Relaxed surfaces of Ti2GeSi3 (Amm2)

Miller indices refer to the conventional cell with roughly a = 3.6 Å, b = 3.6 Å, c = 13.7 Å. A slab's termination, or an adsorbate's site, needn't be the most stable one. Unless it was free, the lattice is the bulk crystal's, which may come from another functional.

A (113) slab (4 Ge, 12 Si and 8 Ti atoms), relaxed in r2SCAN with the first 12 atoms held:
24
Lattice="5.0607 0 0 1.3045 7.8471 0 0 0 21.7008" pbc="T T F"
Ti 3.756 4.127 9.616
Si 2.504 6.65 9.565
Si 2.478 1.744 9.744
Ge 5.008 1.74 9.742
Si 1.226 4.68 9.922
Ti 5.034 7.202 9.87
Ti 1.2 2.904 11.831
Si 5.008 5.426 11.779
Ge 2.452 0.516 11.957
Si 4.982 0.52 11.959
Si 3.73 3.456 12.136
Ti 2.478 5.978 12.085
Si 3.79 0.033 7.243
Ge 2.509 2.944 7.357
Si 5.051 2.995 7.463
Si 3.747 5.979 7.538
Ti 1.198 5.413 7.565
Ti 1.242 0.546 7.751
Ti 3.71 1.713 13.95
Ti 5.037 4.693 14.136
Si 2.497 4.128 14.163
Si 3.792 7.133 14.232
Ge 1.242 7.147 14.354
Si 1.157 2.222 14.459

A (113) slab (4 Ge, 12 Si and 8 Ti atoms), relaxed in r2SCAN with the first 12 atoms held:
24
Lattice="5.0607 0 0 1.3045 7.8471 0 0 0 21.7008" pbc="T T F"
Si 3.79 0.033 5.993
Ge 2.509 2.944 6.107
Si 5.051 2.995 6.213
Ti 1.198 5.413 6.315
Si 3.747 5.979 6.288
Ti 1.242 0.546 6.501
Si 2.504 6.65 8.315
Ti 3.756 4.127 8.366
Si 2.478 1.744 8.494
Ge 5.008 1.74 8.492
Ti 5.034 7.202 8.62
Si 1.226 4.68 8.672
Si 5.026 5.501 10.533
Ti 1.236 2.935 10.623
Ge 2.479 0.5 10.753
Si 5.016 0.487 10.833
Ti 2.491 5.95 10.819
Si 3.732 3.534 10.885
Ti 3.723 1.747 12.709
Si 2.511 4.168 12.928
Ti 5.051 4.706 12.884
Si 3.807 7.124 13.028
Si 1.178 2.26 13.237
Ge 1.27 7.13 13.169

A (113) slab with H added as an adsorbate (8 Ge, 1 H, 24 Si and 16 Ti atoms), relaxed in r2SCAN with the first 24 atoms held:
49
Lattice="-3.7562 7.8471 0 -6.3652 -7.8471 0 0 0 21.7008" pbc="T T F"
Si -5.208 -5.625 5.991
Si -3.903 2.222 5.991
Ge -5.123 -0.7 6.097
Ge -3.818 7.147 6.097
Si -7.633 -0.714 6.218
Si -2.573 -0.714 6.218
Si -3.869 -3.719 6.288
Ti -6.389 -3.154 6.315
Si -2.564 4.128 6.288
Ti -5.084 4.693 6.315
Ti -6.412 1.713 6.501
Ti -1.351 1.713 6.501
Si -7.696 -4.391 8.315
Si -6.391 3.456 8.315
Ti -8.948 -1.869 8.366
Ti -3.887 -1.869 8.366
Si -6.444 -7.327 8.492
Ge -7.67 0.516 8.494
Si -5.139 0.52 8.492
Ge -2.609 0.516 8.494
Ti -5.166 -4.943 8.62
Ti -3.861 2.904 8.62
Si -6.418 -2.421 8.672
Si -5.113 5.426 8.672
Si -5.144 -3.242 10.531
Si -3.844 4.617 10.538
Ti -6.434 -0.68 10.627
Ti -1.364 -0.665 10.614
Ge -5.144 1.719 10.712
Ge -6.442 -6.098 10.773
Ti -7.682 -3.688 10.802
Si -7.662 1.796 10.806
Si -2.607 1.795 10.786
Si -8.932 -1.264 10.889
Si -3.873 -1.255 10.873
Ti -6.365 4.155 10.854
Ti -8.903 0.517 12.7
Ti -3.861 0.548 12.714
Ti -5.194 -2.445 12.883
Si -7.712 -1.921 12.92
Si -2.657 -1.845 12.89
Ti -3.925 5.371 12.926
Si -6.404 -4.809 13.024
Si -5.102 2.982 13.034
Ge -7.637 2.924 13.147
Ge -2.543 2.95 13.096
Si -1.297 0.029 13.229
Si -6.374 -0.03 13.258
H -4.923 4.16 14.117

A (113) slab with H added as an adsorbate (8 Ge, 1 H, 24 Si and 16 Ti atoms), relaxed in r2SCAN with the first 24 atoms held:
49
Lattice="-3.7562 7.8471 0 -6.3652 -7.8471 0 0 0 21.7008" pbc="T T F"
Si -6.332 0.033 5.993
Si -1.271 0.033 5.993
Ge -7.613 2.944 6.107
Ge -2.552 2.944 6.107
Si -6.375 -4.852 6.213
Si -5.07 2.995 6.213
Ti -5.167 -2.434 6.315
Si -7.679 -1.868 6.288
Si -2.618 -1.868 6.288
Ti -3.863 5.413 6.315
Ti -8.879 0.546 6.501
Ti -3.818 0.546 6.501
Si -8.922 -1.198 8.315
Si -3.861 -1.198 8.315
Ti -7.67 -3.72 8.366
Ti -6.365 4.127 8.366
Ge -6.418 -6.107 8.492
Si -7.643 1.744 8.494
Ge -5.113 1.74 8.492
Si -2.583 1.744 8.494
Ti -6.391 -0.645 8.62
Ti -1.331 -0.645 8.62
Si -5.139 -3.167 8.672
Si -3.835 4.68 8.672
Si -6.392 -2.353 10.539
Si -5.089 5.49 10.539
Ti -5.135 -4.915 10.616
Ti -3.831 2.934 10.627
Ge -7.642 0.496 10.745
Ge -2.585 0.527 10.701
Si -6.421 -7.359 10.819
Ti -8.931 -1.891 10.812
Ti -3.855 -1.889 10.847
Si -5.103 0.482 10.839
Si -7.699 -4.316 10.89
Si -6.392 3.529 10.877
Ti -6.408 1.744 12.704
Ti -1.373 1.736 12.714
Si -3.882 -3.728 12.895
Ti -6.392 -3.133 12.904
Si -2.565 4.18 12.925
Ti -5.122 4.763 12.93
Si -7.629 -0.725 13.025
Si -2.583 -0.695 13.047
Ge -5.102 -0.704 13.149
Ge -3.78 7.138 13.095
Si -5.221 -5.612 13.23
Si -3.923 2.305 13.257
H -2.43 -1.907 14.11

A (113) slab with H added as an adsorbate (8 Ge, 1 H, 24 Si and 16 Ti atoms), relaxed in r2SCAN with the first 24 atoms held:
49
Lattice="-3.7562 7.8471 0 -6.3652 -7.8471 0 0 0 21.7008" pbc="T T F"
Si -5.208 -5.625 5.991
Si -3.903 2.222 5.991
Ge -5.123 -0.7 6.097
Ge -3.818 7.147 6.097
Si -7.633 -0.714 6.218
Si -2.573 -0.714 6.218
Si -3.869 -3.719 6.288
Ti -6.389 -3.154 6.315
Si -2.564 4.128 6.288
Ti -5.084 4.693 6.315
Ti -6.412 1.713 6.501
Ti -1.351 1.713 6.501
Si -7.696 -4.391 8.315
Si -6.391 3.456 8.315
Ti -8.948 -1.869 8.366
Ti -3.887 -1.869 8.366
Si -6.444 -7.327 8.492
Ge -7.67 0.516 8.494
Si -5.139 0.52 8.492
Ge -2.609 0.516 8.494
Ti -5.166 -4.943 8.62
Ti -3.861 2.904 8.62
Si -6.418 -2.421 8.672
Si -5.113 5.426 8.672
Si -5.159 -3.244 10.534
Si -3.852 4.608 10.534
Ti -6.422 -0.675 10.61
Ti -1.373 -0.674 10.631
Ge -6.449 -6.095 10.777
Ti -7.694 -3.694 10.812
Si -7.672 1.794 10.799
Ge -5.131 1.755 10.756
Si -2.604 1.782 10.79
Ti -6.381 4.149 10.805
Si -8.926 -1.272 10.907
Si -3.864 -1.287 10.888
Ti -8.938 0.537 12.718
Ti -3.872 0.498 12.713
Ti -5.176 -2.446 12.883
Si -2.633 -1.95 12.925
Si -7.694 -1.902 12.935
Ti -3.879 5.382 12.896
Si -6.412 -4.827 13.028
Si -5.128 3.023 13.044
Si -6.409 0.147 13.113
Ge -2.588 2.924 13.145
Ge -7.643 3.006 13.177
Si -1.313 -0.045 13.259
H -5.126 -0.684 13.838

A (113) slab with H added as an adsorbate (8 Ge, 1 H, 24 Si and 16 Ti atoms), relaxed in r2SCAN with the first 24 atoms held:
49
Lattice="-3.7562 7.8471 0 -6.3652 -7.8471 0 0 0 21.7008" pbc="T T F"
Si -6.332 0.033 5.993
Si -1.271 0.033 5.993
Ge -7.613 2.944 6.107
Ge -2.552 2.944 6.107
Si -6.375 -4.852 6.213
Si -5.07 2.995 6.213
Ti -5.167 -2.434 6.315
Si -7.679 -1.868 6.288
Si -2.618 -1.868 6.288
Ti -3.863 5.413 6.315
Ti -8.879 0.546 6.501
Ti -3.818 0.546 6.501
Si -8.922 -1.198 8.315
Si -3.861 -1.198 8.315
Ti -7.67 -3.72 8.366
Ti -6.365 4.127 8.366
Ge -6.418 -6.107 8.492
Si -7.643 1.744 8.494
Ge -5.113 1.74 8.492
Si -2.583 1.744 8.494
Ti -6.391 -0.645 8.62
Ti -1.331 -0.645 8.62
Si -5.139 -3.167 8.672
Si -3.835 4.68 8.672
Si -6.396 -2.368 10.527
Si -5.082 5.503 10.541
Ti -5.118 -4.919 10.621
Ti -3.826 2.937 10.621
Ge -7.642 0.532 10.71
Ge -2.593 0.496 10.746
Si -6.414 -7.351 10.802
Ti -3.88 -1.897 10.818
Si -5.123 0.474 10.828
Si -7.695 -4.324 10.872
Ti -8.914 -1.874 10.911
Si -6.384 3.54 10.889
Ti -6.405 1.742 12.693
Ti -1.337 1.742 12.704
Si -3.852 -3.691 12.934
Ti -6.366 -3.18 12.867
Si -2.549 4.12 12.92
Ti -5.08 4.72 12.905
Si -2.612 -0.725 13.04
Ge -5.126 -0.744 13.11
Ge -3.866 7.174 13.071
Si -5.177 -5.616 13.233
Si -7.625 -0.707 13.173
Si -3.896 2.235 13.234
H -7.859 -1.071 14.621

A (113) slab with CO added as an adsorbate (1 C, 8 Ge, 1 O, 24 Si and 16 Ti atoms), relaxed in r2SCAN with the first 24 atoms held:
50
Lattice="-3.7562 7.8471 0 -6.3652 -7.8471 0 0 0 21.7008" pbc="T T F"
Si -6.332 0.033 5.993
Si -1.271 0.033 5.993
Ge -7.613 2.944 6.107
Ge -2.552 2.944 6.107
Si -6.375 -4.852 6.213
Si -5.07 2.995 6.213
Ti -5.167 -2.434 6.315
Si -7.679 -1.868 6.288
Si -2.618 -1.868 6.288
Ti -3.863 5.413 6.315
Ti -8.879 0.546 6.501
Ti -3.818 0.546 6.501
Si -8.922 -1.198 8.315
Si -3.861 -1.198 8.315
Ti -7.67 -3.72 8.366
Ti -6.365 4.127 8.366
Ge -6.418 -6.107 8.492
Si -7.643 1.744 8.494
Ge -5.113 1.74 8.492
Si -2.583 1.744 8.494
Ti -6.391 -0.645 8.62
Ti -1.331 -0.645 8.62
Si -5.139 -3.167 8.672
Si -3.835 4.68 8.672
Si -6.395 -2.354 10.529
Si -5.093 5.5 10.535
Ti -5.131 -4.911 10.61
Ti -3.829 2.934 10.618
Ge -7.648 0.505 10.737
Ge -2.588 0.498 10.748
Si -6.415 -7.359 10.831
Ti -8.929 -1.895 10.827
Ti -3.878 -1.897 10.824
Si -5.109 0.49 10.817
Si -7.697 -4.313 10.909
Si -6.392 3.533 10.891
Ti -6.397 1.738 12.715
Ti -1.347 1.731 12.711
Si -3.854 -3.699 12.929
Ti -6.386 -3.115 12.922
Si -2.552 4.167 12.943
Ti -5.071 4.708 12.894
Si -7.628 -0.687 12.99
Si -2.556 -0.71 13.023
Ge -5.095 -0.71 13.143
Si -5.19 -5.616 13.213
Si -3.886 2.275 13.246
Ge -3.791 7.118 13.159
C -6.626 -2.869 14.986
O -6.768 -2.734 16.113

A (113) slab with CO added as an adsorbate (1 C, 8 Ge, 1 O, 24 Si and 16 Ti atoms), relaxed in r2SCAN with the first 24 atoms held:
50
Lattice="-3.7562 7.8471 0 -6.3652 -7.8471 0 0 0 21.7008" pbc="T T F"
Si -5.208 -5.625 5.991
Si -3.903 2.222 5.991
Ge -5.123 -0.7 6.097
Ge -3.818 7.147 6.097
Si -7.633 -0.714 6.218
Si -2.573 -0.714 6.218
Si -3.869 -3.719 6.288
Ti -6.389 -3.154 6.315
Si -2.564 4.128 6.288
Ti -5.084 4.693 6.315
Ti -6.412 1.713 6.501
Ti -1.351 1.713 6.501
Si -7.696 -4.391 8.315
Si -6.391 3.456 8.315
Ti -8.948 -1.869 8.366
Ti -3.887 -1.869 8.366
Si -6.444 -7.327 8.492
Ge -7.67 0.516 8.494
Si -5.139 0.52 8.492
Ge -2.609 0.516 8.494
Ti -5.166 -4.943 8.62
Ti -3.861 2.904 8.62
Si -6.418 -2.421 8.672
Si -5.113 5.426 8.672
Si -5.156 -3.243 10.537
Si -3.852 4.614 10.529
Ti -6.427 -0.675 10.619
Ti -1.367 -0.677 10.609
Ge -6.445 -6.102 10.781
Ti -7.693 -3.69 10.819
Ge -5.142 1.748 10.774
Si -7.664 1.794 10.793
Si -2.607 1.783 10.775
Ti -6.378 4.159 10.819
Si -8.922 -1.276 10.913
Si -3.865 -1.274 10.89
Ti -8.891 0.527 12.708
Ti -3.84 0.523 12.713
Ti -5.188 -2.441 12.893
Si -2.642 -1.889 12.924
Ti -3.881 5.383 12.922
Si -6.399 -4.809 13.027
Si -7.699 -1.911 12.952
Si -5.1 3.02 13.026
Ge -2.554 2.917 13.101
Si -6.359 -0.018 13.245
Si -1.3 0.024 13.211
Ge -7.628 2.94 13.153
C -3.823 5.117 14.999
O -3.798 4.974 16.133

A (113) slab with CO added as an adsorbate (1 C, 8 Ge, 1 O, 24 Si and 16 Ti atoms), relaxed in r2SCAN with the first 24 atoms held:
50
Lattice="-3.7562 7.8471 0 -6.3652 -7.8471 0 0 0 21.7008" pbc="T T F"
Si -6.332 0.033 5.993
Si -1.271 0.033 5.993
Ge -7.613 2.944 6.107
Ge -2.552 2.944 6.107
Si -6.375 -4.852 6.213
Si -5.07 2.995 6.213
Ti -5.167 -2.434 6.315
Si -7.679 -1.868 6.288
Si -2.618 -1.868 6.288
Ti -3.863 5.413 6.315
Ti -8.879 0.546 6.501
Ti -3.818 0.546 6.501
Si -8.922 -1.198 8.315
Si -3.861 -1.198 8.315
Ti -7.67 -3.72 8.366
Ti -6.365 4.127 8.366
Ge -6.418 -6.107 8.492
Si -7.643 1.744 8.494
Ge -5.113 1.74 8.492
Si -2.583 1.744 8.494
Ti -6.391 -0.645 8.62
Ti -1.331 -0.645 8.62
Si -5.139 -3.167 8.672
Si -3.835 4.68 8.672
Si -6.409 -2.356 10.528
Si -5.093 5.49 10.547
Ti -5.132 -4.917 10.618
Ti -3.837 2.931 10.607
Ge -2.579 0.479 10.74
Si -6.411 -7.364 10.825
Ti -8.935 -1.899 10.827
Ti -3.886 -1.89 10.777
Ge -7.655 0.492 10.766
Si -5.1 0.48 10.803
Si -7.696 -4.334 10.888
Si -6.386 3.519 10.883
Ti -1.306 1.713 12.713
Si -3.946 -3.636 12.823
Ti -6.32 1.807 12.797
Ti -6.423 -3.134 12.892
Si -2.59 4.096 12.862
Si -2.587 -0.758 13.037
Si -7.622 -0.709 13.047
Ti -5.154 4.705 13
Si -3.809 1.932 13.073
Ge -5.076 -0.812 13.155
Ge -3.795 7.162 13.167
Si -5.191 -5.549 13.275
C -5.62 2.921 14.293
O -5.191 3.854 14.962
